Relaxed structures from a DFT study of interstitial H near the interface of amorphous Al2O3 on amorphous InGa3Zn2O8

They can include metastable forms and reference structures, such as a clean host or a free molecule. Learned potentials proposed many of the starting structures, and made any amorphous part.

A periodic cell (Al52Ga30HIn10O158Zn20, charge +1), relaxed in r2SCAN:
271
Lattice="11 0 0 0 11 0 0 0 25.3497" pbc="T T T"
Ga 8.369 3.887 0.231
O 7.874 9.375 0.212
O 0.26 9.883 0.283
In 2.523 3.892 0.496
Zn 3.598 0.649 0.691
Zn 7.617 0.347 0.754
O 5.624 7.181 0.762
Ga 9.574 9.063 0.936
Ga 5.542 5.229 0.978
Ga 3.415 7.342 1.021
O 5.774 3.18 1.211
O 8.965 5.436 1.162
O 3.685 5.471 1.173
O 1.498 7.72 1.202
In 10.994 6.17 1.277
O 8.968 2.793 1.609
O 2.984 2.253 1.688
O 3.283 10.059 1.711
O 0.358 0.924 1.81
Zn 10.914 2.807 1.78
Zn 1.42 9.72 1.92
O 8.976 10.533 2.142
O 6.273 0.341 2.173
O 0.812 4.418 2.318
O 9.856 7.772 2.324
Ga 6.022 2.079 2.624
O 6.01 5.488 2.814
Zn 8.293 6.385 2.771
O 3.918 7.798 2.794
O 7.255 7.985 3.106
Ga 10.262 0.329 3.217
Zn 8.675 3.661 3.276
Ga 5.617 7.271 3.335
Ga 3.836 9.819 3.442
Ga 2.819 1.982 3.475
In 7.272 10 3.481
O 0.366 9.791 3.62
O 0.938 6.681 3.84
O 7.27 2.439 3.939
O 4.639 2.52 3.873
Zn 4.776 4.56 3.924
Ga 10.698 8.035 3.967
O 2.847 0.303 4.113
Ga 1.268 4.781 4.082
O 10.005 1.867 4.273
O 8.721 5.225 4.305
Zn 2.778 7.11 4.342
O 5.405 9.746 4.388
O 1.749 2.921 4.589
O 3.101 5.19 4.679
O 8.693 10.68 4.903
O 2.942 8.885 5.047
Zn 1.599 10.319 5.141
Ga 8.307 1.52 5.212
O 5.156 7.204 5.165
Ga 5.487 2.43 5.571
O 5.905 4.241 5.63
O 10.024 7.974 5.641
O 0.521 4.685 5.826
Zn 10.702 2.894 5.872
Ga 4.616 8.837 5.977
O 6.652 1.113 6.097
In 7.812 4.983 6.216
Zn 4.805 5.843 6.415
O 8.752 2.854 6.503
In 2.439 3.85 6.541
Zn 10.75 6.311 6.607
O 4.042 2.421 6.734
In 9.134 9.569 6.693
O 0.536 10.283 6.69
O 4.535 10.436 6.987
O 7.096 9.156 7.191
O 0.956 2.441 7.443
O 1.355 7.04 7.449
Ga 6.311 10.799 7.398
O 9.195 5.718 7.498
O 6.32 6.001 7.649
O 3.643 5.08 7.75
Zn 1.505 0.567 7.762
O 4.219 8.039 7.792
Ga 0.858 8.725 7.764
O 8.851 0.245 8.087
Ga 4.441 1.918 8.45
In 8.042 2.218 8.487
O 10.121 8.821 8.463
O 6.128 1.175 8.689
Zn 2.892 6.696 8.701
Ga 3.861 9.783 8.672
In 6.189 7.821 8.764
O 3.149 0.732 8.892
Ga 5.458 4.827 8.948
O 2.023 9.538 8.882
O 7.133 3.995 9.101
Ga 0.376 2.733 9.21
Zn 8.778 5.125 9.265
O 9.659 3.223 9.536
O 5.507 9.717 9.603
O 0.249 0.874 9.721
O 4.508 3.293 9.661
O 1.617 3.96 9.812
Ga 9.586 10.943 9.795
Ga 9.507 7.902 9.917
O 4.867 6.3 9.961
O 7.779 7.329 9.987
Zn 1.91 0.041 10.358
O 10.057 6.228 10.391
Zn 6.303 0.249 10.556
O 8.208 1.016 10.567
O 2.108 6.934 10.606
Ga 3.086 3.355 10.812
O 9.795 9.478 10.98
In 0.754 5.401 11.178
O 3.019 9.806 11.293
O 2.455 1.757 11.496
In 9.154 2.612 11.664
Zn 7.854 6.313 11.73
Ga 4.448 6.371 11.757
Ga 2.206 8.302 11.871
O 5.324 1.036 12.046
O 0.003 3.542 12.05
O 3.533 4.682 12.034
O 8.192 4.462 12.14
O 6.089 6.894 12.426
Zn 3.675 0.186 12.493
O 10.286 1.075 12.808
Ga 1.062 1.565 12.754
Ga 9.857 9.12 12.828
O 3.501 7.482 12.962
O 8.519 7.834 12.979
O 0.644 8.357 12.98
O 0.675 5.664 13.287
Ga 6.187 1.872 13.395
O 1.965 0.066 13.462
Ga 6.754 8.246 13.531
O 8.031 2.125 13.625
O 5.981 3.681 13.694
Al 0.153 4.078 13.812
Zn 4.1 4.145 13.758
Al 7.828 4.095 13.829
O 6.58 10.038 13.779
O 1.367 2.8 14.031
Al 0.731 7.09 14.255
O 9.701 10.043 14.415
Ga 9.452 0.965 14.567
O 9.545 4.05 14.584
O 7.514 5.602 14.814
Al 3.761 7.515 14.791
O 4.211 5.718 15.013
O 5.53 1.369 15.109
O 5.788 7.623 15.096
O 3.395 9.316 15.08
Al 2.031 10.492 15.095
O 2.112 6.838 15.269
O 10.369 7.312 15.322
Al 6.497 10.856 15.309
O 3.309 3.451 15.511
Al 5.886 5.801 15.62
Al 8.813 6.511 15.698
Al 1.512 2.52 15.8
Al 2.535 5.15 15.843
O 8.088 0.398 15.911
O 10.575 1.925 15.893
O 0.828 4.314 15.867
Al 9.968 9.029 15.908
O 2.338 0.958 16.023
O 0.696 9.699 16.009
Al 4.834 2.723 16.138
O 8.3 8.226 16.083
Al 9.903 3.618 16.358
O 5.862 4.145 16.491
O 5.779 9.822 16.526
Al 6.629 8.224 16.73
Al 4.107 9.376 16.716
O 8.195 2.927 16.956
O 9.102 5.245 16.953
O 4.116 7.665 17.022
O 6.753 6.381 17.186
Al 7.395 4.471 17.349
Al 8.056 1.258 17.46
O 4.402 1.97 17.634
O 2.598 5.328 17.596
O 1.637 2.577 17.75
Al 1.207 9.665 17.727
O 2.966 10.212 17.652
Al 2.782 1.05 17.883
Al 2.919 6.999 18.115
O 1.447 7.973 18.142
O 10.246 9.162 18.1
O 10.457 3.534 18.197
O 6.633 0.659 18.332
Al 1.295 4.33 18.388
O 9.445 0.867 18.49
Al 0.02 1.826 18.502
O 6.947 8.554 18.459
O 0.981 0.231 18.573
O 0.267 5.755 18.906
Al 7.342 6.852 18.935
Al 10.83 7.529 18.9
Al 9.552 5.037 18.981
O 7.623 4.804 19.09
Al 5.225 1.611 19.186
O 9.108 6.869 19.158
Al 6.463 10.088 19.347
Al 9.526 10.296 19.352
O 3.483 0.998 19.641
O 4.819 9.372 19.675
O 3.492 6.817 19.756
O 2.088 4.134 20.04
O 6.037 2.951 20.136
O 6.02 6.457 20.065
O 0.552 1.922 20.234
O 8.025 10.09 20.233
Al 1.071 0.177 20.465
Al 6.201 4.731 20.533
O 5.766 0.5 20.614
O 0.284 7.748 20.618
Al 4.963 7.838 20.641
O 2.24 9.814 20.602
O 9.894 4.607 20.723
Al 3.924 10.57 20.659
Al 3.002 5.488 20.771
O 10.512 10.389 20.779
Al 1.528 2.933 21.213
Al 10.921 6.089 21.225
O 4.431 4.647 21.418
Al 6.631 1.842 21.486
Al 1.809 8.281 21.526
O 6.299 8.559 21.656
O 1.679 6.093 21.812
O 3.61 8.069 21.905
Al 7.668 9.552 21.892
O 8.315 2.346 21.992
O 7.242 4.906 22.033
O 2.892 2.361 22.213
Al 8.893 4.211 22.15
O 1.102 0.455 22.267
H 1.273 4.835 22.47
O 4.016 10.867 22.497
O 0.816 3.901 22.559
O 9.84 6.135 22.619
Al 10.697 10.218 22.596
Al 4.232 3.413 22.687
O 9.175 9.073 22.709
O 7.164 0.083 22.851
O 5.726 2.497 22.862
O 0.911 8.874 23.039
Al 2.593 0.781 23.063
Al 8.489 1.306 23.456
Al 6.645 5.771 23.476
O 5.063 6.362 23.492
Al 9.315 7.494 23.547
Al 4.28 7.886 23.508
Al 5.459 10.771 23.561
O 10.015 0.474 23.87
O 9.353 3.849 23.907
O 7.657 7.109 24.061
Al 0.09 3.912 24.169
O 5.442 9.118 24.181
O 4.082 3.492 24.441
O 2.939 7.997 24.643
O 2.142 0.538 24.711
Al 5.752 2.6 24.783
O 6.706 4.569 24.84
Al 1.118 8.389 24.794
O 5.155 0.873 24.895
O 7.596 1.921 24.865
O 0.98 5.146 25.016
O 10.349 7.679 24.975
Al 6.655 8.19 25.101
O 0.505 2.55 25.159
Al 0.438 0.724 25.275

A periodic cell (Al52Ga30HIn10O158Zn20, charge -1), relaxed in r2SCAN:
271
Lattice="11 0 0 0 11 0 0 0 25.3497" pbc="T T T"
O 7.819 9.333 0.246
Ga 8.294 3.878 0.27
O 0.26 9.877 0.295
In 2.491 3.864 0.396
Zn 7.396 0.27 0.644
Zn 3.602 0.673 0.666
O 5.588 7.154 0.771
Ga 9.551 9.08 0.943
Ga 5.508 5.191 0.951
Ga 3.383 7.293 1.01
O 5.799 3.161 1.204
O 3.648 5.429 1.171
O 8.884 5.439 1.225
In 10.922 6.154 1.224
O 1.472 7.691 1.198
O 2.971 2.273 1.681
O 8.936 2.802 1.655
Zn 10.884 2.838 1.719
O 3.269 10.108 1.739
O 0.343 0.956 1.78
Zn 1.426 9.677 1.897
O 6.232 0.329 2.206
O 8.952 10.518 2.155
O 0.714 4.455 2.348
O 9.842 7.775 2.34
Ga 6.029 2.082 2.623
O 5.971 5.472 2.804
Zn 8.278 6.408 2.807
O 3.881 7.805 2.779
O 7.218 7.979 3.141
Ga 10.263 0.345 3.158
Zn 8.64 3.704 3.281
Ga 5.578 7.255 3.288
Ga 2.799 1.995 3.455
Ga 3.829 9.86 3.456
In 7.266 9.995 3.477
O 0.365 9.806 3.605
O 4.629 2.525 3.869
Zn 4.738 4.552 3.905
O 0.942 6.709 3.917
O 7.25 2.442 3.972
Ga 10.696 8.053 3.964
Ga 1.235 4.804 4.082
O 2.849 0.339 4.153
O 10.006 1.812 4.3
O 8.7 5.239 4.346
Zn 2.788 7.125 4.354
O 5.393 9.773 4.411
O 1.731 2.933 4.581
O 3.083 5.187 4.691
O 8.628 10.66 4.948
O 5.103 7.215 5.14
O 2.926 8.912 5.055
Zn 1.572 10.341 5.126
Ga 8.31 1.51 5.218
Ga 5.495 2.444 5.556
O 5.893 4.257 5.633
O 10.02 7.987 5.644
O 0.51 4.679 5.84
Zn 10.718 2.876 5.85
Ga 4.599 8.85 5.974
O 6.655 1.147 6.14
In 7.804 4.973 6.247
Zn 4.8 5.852 6.398
O 8.766 2.851 6.51
In 2.444 3.853 6.521
Zn 10.74 6.317 6.588
O 4.051 2.429 6.735
In 9.123 9.566 6.704
O 0.525 10.289 6.69
O 4.533 10.441 7.005
O 7.088 9.159 7.222
O 0.967 2.438 7.442
Ga 6.309 10.806 7.397
O 9.194 5.733 7.512
O 1.347 7.041 7.451
O 6.307 6.023 7.643
O 3.645 5.085 7.748
Zn 1.51 0.562 7.763
O 4.208 8.045 7.801
Ga 0.854 8.728 7.753
O 8.857 0.243 8.101
Ga 4.446 1.919 8.449
In 8.044 2.212 8.486
O 10.122 8.82 8.469
O 6.127 1.165 8.712
Zn 2.881 6.697 8.701
Ga 3.858 9.784 8.687
In 6.182 7.826 8.779
O 3.152 0.739 8.896
Ga 5.441 4.832 8.926
O 2.014 9.554 8.87
O 7.127 4 9.047
Ga 0.381 2.74 9.204
Zn 8.781 5.125 9.275
O 9.663 3.227 9.541
O 5.493 9.706 9.636
O 0.252 0.883 9.721
O 4.508 3.297 9.659
O 1.618 3.964 9.818
Ga 9.593 10.947 9.806
Ga 9.514 7.909 9.928
O 4.867 6.297 9.962
O 7.786 7.337 9.985
Zn 1.91 0.051 10.362
O 10.056 6.231 10.402
Zn 6.311 0.244 10.567
O 8.216 1.021 10.575
O 2.086 6.936 10.597
Ga 3.088 3.355 10.818
O 9.818 9.485 10.989
In 0.748 5.397 11.199
O 3.012 9.803 11.285
O 2.464 1.751 11.491
In 9.188 2.608 11.681
Zn 7.882 6.325 11.739
Ga 4.474 6.365 11.765
Ga 2.206 8.294 11.871
O 5.325 1.042 12.041
O 3.548 4.682 12.037
O 0.029 3.541 12.075
O 8.215 4.465 12.114
O 6.112 6.916 12.407
Zn 3.691 0.171 12.496
O 10.311 1.052 12.801
Ga 1.086 1.552 12.77
O 3.518 7.486 12.945
Ga 9.883 9.138 12.851
O 8.537 7.86 12.96
O 0.656 8.356 12.989
O 0.665 5.679 13.293
Ga 6.201 1.885 13.383
O 1.998 0.056 13.475
Ga 6.776 8.262 13.531
O 8.046 2.119 13.599
O 6.005 3.698 13.647
Zn 4.113 4.138 13.769
Al 7.854 4.108 13.81
O 6.603 10.06 13.754
Al 0.202 4.083 13.865
O 1.426 2.791 14.021
Al 0.733 7.097 14.281
O 9.745 10.048 14.443
Ga 9.475 0.962 14.575
O 9.558 4.013 14.566
O 7.536 5.637 14.755
Al 3.78 7.522 14.778
O 4.234 5.729 14.995
O 5.547 1.385 15.094
O 5.786 7.638 15.068
O 3.429 9.31 15.087
Al 2.078 10.501 15.123
O 2.137 6.848 15.26
Al 6.511 10.867 15.294
O 10.377 7.319 15.351
O 3.343 3.466 15.517
Al 5.915 5.815 15.593
Al 8.8 6.535 15.718
Al 1.554 2.542 15.806
O 0.865 4.33 15.791
O 8.101 0.401 15.9
O 10.604 1.925 15.863
Al 2.565 5.174 15.866
O 2.377 0.983 16.027
O 8.299 8.26 16.044
Al 10.003 9.042 15.967
O 0.755 9.69 16.011
Al 4.856 2.727 16.15
Al 9.89 3.584 16.359
O 5.895 4.153 16.442
O 5.784 9.828 16.487
Al 6.637 8.245 16.713
Al 4.13 9.356 16.739
O 8.187 2.89 16.943
O 9.084 5.201 16.888
O 6.78 6.402 17.129
O 4.15 7.655 17.07
Al 7.407 4.444 17.338
Al 8.066 1.23 17.474
O 4.444 1.986 17.646
O 2.667 5.321 17.612
O 3.002 10.238 17.634
Al 1.261 9.675 17.743
O 1.67 2.616 17.753
Al 2.815 1.069 17.909
O 10.278 9.182 18.021
O 10.446 3.513 18.177
Al 2.986 6.975 18.221
O 1.528 8.002 18.201
O 6.644 0.614 18.32
Al 1.347 4.363 18.447
O 6.947 8.576 18.428
O 9.47 0.848 18.476
Al 0.044 1.839 18.528
O 1.017 0.25 18.562
O 0.269 5.785 18.62
Al 10.853 7.515 18.84
Al 9.585 5.108 18.889
Al 7.361 6.873 18.893
O 9.114 6.921 18.944
O 7.644 4.837 19.04
Al 5.277 1.594 19.203
Al 9.547 10.271 19.335
Al 6.473 10.076 19.377
O 3.547 0.971 19.634
O 4.829 9.358 19.672
O 3.556 6.751 19.854
O 6.177 2.922 20.062
O 1.981 4.245 20.148
O 6.123 6.501 20.085
O 0.6 1.932 20.228
O 8.054 10.051 20.221
Al 1.076 0.198 20.485
Al 6.298 4.73 20.511
O 5.824 0.495 20.639
O 9.892 4.833 20.621
O 0.14 7.775 20.564
O 2.222 9.807 20.58
Al 4.982 7.816 20.658
Al 3.917 10.532 20.669
O 10.511 10.406 20.766
Al 3.027 5.457 21.042
Al 1.365 3.046 21.328
O 4.623 4.602 21.266
Al 10.967 6.144 21.339
Al 6.637 1.91 21.496
Al 1.791 8.237 21.495
O 6.298 8.607 21.671
O 1.683 6.408 21.77
O 3.644 8.17 21.909
Al 7.683 9.569 21.895
O 8.35 2.324 22.013
O 7.381 4.869 22.011
O 2.771 2.346 22.22
Al 9.133 4.189 22.16
O 1.08 0.387 22.292
O 0.149 3.659 22.42
O 4.01 10.887 22.494
Al 10.695 10.197 22.588
Al 4.069 3.545 22.663
H 2.781 4.654 22.653
O 9.887 6.11 22.721
O 9.174 9.063 22.72
O 5.643 2.529 22.83
O 7.188 0.055 22.902
Al 2.57 0.789 23.046
O 0.88 8.847 23.039
Al 6.681 5.714 23.41
O 5.103 6.367 23.429
Al 8.501 1.311 23.473
Al 4.272 7.873 23.494
Al 5.46 10.744 23.525
Al 9.297 7.485 23.561
O 10.015 0.459 23.903
O 9.268 3.891 24.044
Al 0.033 3.915 24.114
O 7.646 7.079 24.06
O 5.418 9.102 24.194
O 4.08 3.405 24.476
O 2.928 7.963 24.643
O 2.147 0.53 24.71
Al 5.73 2.586 24.721
O 6.647 4.566 24.83
Al 1.101 8.37 24.775
O 5.214 0.815 24.914
O 7.572 1.91 24.869
O 0.937 5.136 24.993
O 10.308 7.694 25.006
O 0.533 2.57 25.141
Al 6.621 8.139 25.08
Al 0.433 0.729 25.245

A periodic cell (Al52Ga30HIn10O158Zn20, charge -1), relaxed in r2SCAN:
271
Lattice="11 0 0 0 11 0 0 0 25.3497" pbc="T T T"
Ga 8.361 3.891 0.22
O 7.829 9.416 0.26
O 0.272 9.844 0.288
In 2.615 3.892 0.43
Zn 7.57 0.351 0.721
Zn 3.597 0.644 0.674
O 5.664 7.215 0.757
Ga 9.565 9.08 0.933
Ga 5.591 5.269 0.964
Ga 3.447 7.365 1.004
O 3.726 5.489 1.139
O 5.796 3.206 1.201
O 8.878 5.457 1.155
In 10.93 6.182 1.167
O 1.52 7.651 1.204
O 9.006 2.803 1.587
Zn 10.985 2.862 1.599
O 2.987 2.289 1.683
O 0.407 0.972 1.77
O 3.266 10.144 1.801
Zn 1.444 9.582 1.856
O 6.282 0.378 2.196
O 8.993 10.556 2.159
O 0.571 4.492 2.446
O 9.866 7.775 2.36
Ga 6.062 2.125 2.625
O 6.01 5.516 2.816
Zn 8.314 6.407 2.787
O 3.935 7.828 2.786
Ga 10.331 0.378 3.137
Zn 8.775 3.684 3.243
O 7.272 7.998 3.17
Ga 5.625 7.3 3.327
Ga 2.812 2.019 3.469
Ga 3.845 9.902 3.501
In 7.293 10.022 3.47
O 0.392 9.817 3.601
O 7.306 2.491 3.941
O 4.651 2.559 3.861
Zn 4.759 4.592 3.901
O 0.969 6.748 4.007
Ga 10.706 8.071 3.979
Ga 1.217 4.841 4.115
O 2.888 0.387 4.219
O 10.026 1.828 4.293
O 8.745 5.23 4.314
Zn 2.823 7.146 4.337
O 5.427 9.787 4.421
O 1.746 2.959 4.594
O 3.102 5.205 4.693
O 8.622 10.684 4.966
O 2.957 8.933 5.061
Zn 1.581 10.347 5.119
Ga 8.32 1.536 5.2
O 5.137 7.231 5.165
Ga 5.485 2.471 5.56
O 5.907 4.277 5.629
O 10.03 8.012 5.665
Zn 10.743 2.874 5.846
O 0.522 4.687 5.882
Ga 4.623 8.863 5.989
O 6.656 1.182 6.123
In 7.832 4.978 6.203
Zn 4.814 5.86 6.411
O 8.779 2.866 6.504
In 2.453 3.871 6.53
Zn 10.75 6.337 6.595
O 4.055 2.445 6.746
In 9.124 9.585 6.706
O 0.546 10.302 6.696
O 4.544 10.456 7.016
O 7.088 9.177 7.231
O 0.98 2.434 7.447
Ga 6.322 10.832 7.371
O 9.185 5.757 7.497
O 1.337 7.053 7.498
Zn 1.554 0.572 7.744
O 6.319 6.022 7.658
O 3.653 5.097 7.758
O 4.218 8.056 7.806
Ga 0.854 8.749 7.764
O 8.857 0.262 8.096
Ga 4.458 1.926 8.456
In 8.048 2.226 8.476
O 10.123 8.866 8.495
O 6.136 1.168 8.708
Zn 2.892 6.709 8.711
Ga 3.874 9.791 8.697
In 6.188 7.832 8.783
O 3.164 0.748 8.91
Ga 5.451 4.84 8.938
O 2.029 9.56 8.878
O 7.13 4 9.084
Ga 0.378 2.729 9.202
Zn 8.779 5.133 9.254
O 9.664 3.231 9.535
O 0.245 0.884 9.744
O 4.513 3.302 9.669
O 5.489 9.698 9.667
O 1.616 3.955 9.822
Ga 9.592 10.938 9.799
Ga 9.517 7.911 9.932
O 4.865 6.305 9.969
O 7.789 7.338 9.993
Zn 1.904 0.045 10.358
O 10.065 6.231 10.389
Zn 6.313 0.241 10.567
O 8.213 1.013 10.576
O 2.108 6.931 10.623
Ga 3.088 3.349 10.818
O 9.803 9.482 11.005
In 0.751 5.393 11.191
O 3.003 9.805 11.3
O 2.46 1.75 11.503
In 9.168 2.604 11.669
Zn 7.863 6.315 11.732
Ga 4.448 6.373 11.767
Ga 2.206 8.297 11.89
O 5.319 1.034 12.049
O 3.535 4.68 12.038
O 0.007 3.537 12.069
O 8.203 4.461 12.126
O 6.096 6.899 12.415
Zn 3.674 0.176 12.503
O 10.289 1.05 12.808
Ga 1.064 1.548 12.76
Ga 9.866 9.123 12.856
O 3.512 7.488 12.972
O 8.525 7.837 12.977
O 0.646 8.349 12.993
O 0.672 5.663 13.291
Ga 6.193 1.871 13.391
O 1.966 0.051 13.473
Ga 6.761 8.243 13.533
O 8.036 2.118 13.612
O 5.994 3.682 13.664
Al 0.175 4.075 13.848
Zn 4.113 4.133 13.758
Al 7.837 4.098 13.817
O 6.594 10.041 13.761
O 1.391 2.786 14.02
Al 0.729 7.084 14.271
O 9.729 10.029 14.452
Ga 9.459 0.947 14.573
O 9.544 4.032 14.577
O 7.514 5.616 14.778
Al 3.773 7.524 14.814
O 4.222 5.718 14.997
O 5.533 1.367 15.103
O 5.794 7.624 15.085
O 3.42 9.33 15.075
Al 2.045 10.486 15.116
O 2.122 6.841 15.266
O 10.367 7.296 15.334
Al 6.5 10.85 15.297
O 3.329 3.446 15.5
Al 5.896 5.801 15.61
Al 8.803 6.506 15.706
Al 1.524 2.524 15.795
O 0.856 4.318 15.817
Al 2.558 5.154 15.834
O 8.086 0.389 15.898
O 10.577 1.922 15.866
O 2.345 0.965 16.02
Al 9.993 9.008 15.966
O 0.732 9.664 16.024
O 8.303 8.223 16.081
Al 4.835 2.71 16.15
Al 9.857 3.583 16.362
O 5.865 4.138 16.467
O 5.787 9.813 16.504
Al 6.637 8.224 16.733
Al 4.12 9.381 16.727
O 8.161 2.889 16.94
O 9.052 5.202 16.913
O 4.102 7.663 16.983
O 6.737 6.382 17.17
Al 7.385 4.443 17.354
Al 8.041 1.227 17.464
O 4.4 1.963 17.645
O 2.651 5.319 17.58
O 2.967 10.219 17.635
O 1.64 2.597 17.73
Al 1.221 9.648 17.759
Al 2.772 1.049 17.896
Al 2.94 6.992 18.123
O 10.27 9.145 18.072
O 10.421 3.501 18.168
O 1.485 7.982 18.234
O 6.621 0.626 18.317
Al 1.294 4.351 18.346
O 0.993 0.247 18.55
O 9.456 0.846 18.452
Al 0.017 1.831 18.5
O 6.933 8.549 18.459
O 0.229 5.753 18.596
Al 7.341 6.849 18.93
Al 9.568 5.077 18.953
Al 10.842 7.46 18.961
O 7.614 4.792 19.076
O 9.089 6.884 19.062
Al 5.228 1.571 19.198
Al 9.548 10.281 19.32
Al 6.458 10.064 19.395
O 3.482 0.969 19.65
O 4.785 9.37 19.607
O 3.582 6.798 19.73
O 2.014 4.22 20.038
O 6.064 2.915 20.117
O 6.054 6.447 20.082
O 0.563 1.941 20.208
O 8.058 10.124 20.203
Al 1.079 0.195 20.459
Al 6.236 4.705 20.517
O 5.786 0.467 20.602
Al 4.979 7.847 20.603
O 2.191 9.781 20.568
O 9.893 4.715 20.672
O 0.233 7.552 20.686
O 10.535 10.364 20.74
Al 3.872 10.5 20.658
Al 3.047 5.495 20.771
Al 1.397 3.044 21.244
O 4.469 4.609 21.371
Al 6.674 1.807 21.474
Al 1.798 8.193 21.53
O 6.341 8.629 21.514
Al 0.121 5.872 21.565
O 1.89 6.27 21.814
O 3.675 8.214 21.872
Al 7.699 9.592 21.867
O 8.343 2.366 21.953
O 7.25 4.895 22.028
Al 8.95 4.271 22.148
O 1.077 0.491 22.243
O 2.78 2.46 22.249
O 0.526 4.006 22.41
O 4.002 10.949 22.468
Al 4.226 3.393 22.64
Al 10.699 10.209 22.566
O 9.789 6.044 22.737
O 9.175 9.052 22.676
O 7.186 0.138 22.804
O 5.711 2.452 22.828
Al 2.558 0.824 23.041
O 0.926 8.948 22.992
Al 8.539 1.378 23.445
Al 6.614 5.787 23.437
O 5.04 6.415 23.443
Al 9.283 7.487 23.546
Al 4.293 7.965 23.487
Al 5.466 10.843 23.512
O 9.989 0.419 23.838
O 9.309 3.759 23.922
O 7.605 7.141 24.006
Al 0.08 3.813 24.069
H 1.158 6.732 24.085
O 5.523 9.173 24.081
O 4.129 3.495 24.401
O 2.178 0.513 24.694
Al 1.167 8.204 24.663
O 3.087 8.232 24.734
Al 5.774 2.613 24.762
O 6.686 4.586 24.807
O 5.173 0.884 24.904
O 7.585 1.927 24.853
O 0.455 2.409 25.012
O 10.162 7.727 25.05
Al 6.659 8.231 25.067
Al 0.456 0.64 25.241
O 0.899 4.87 25.182
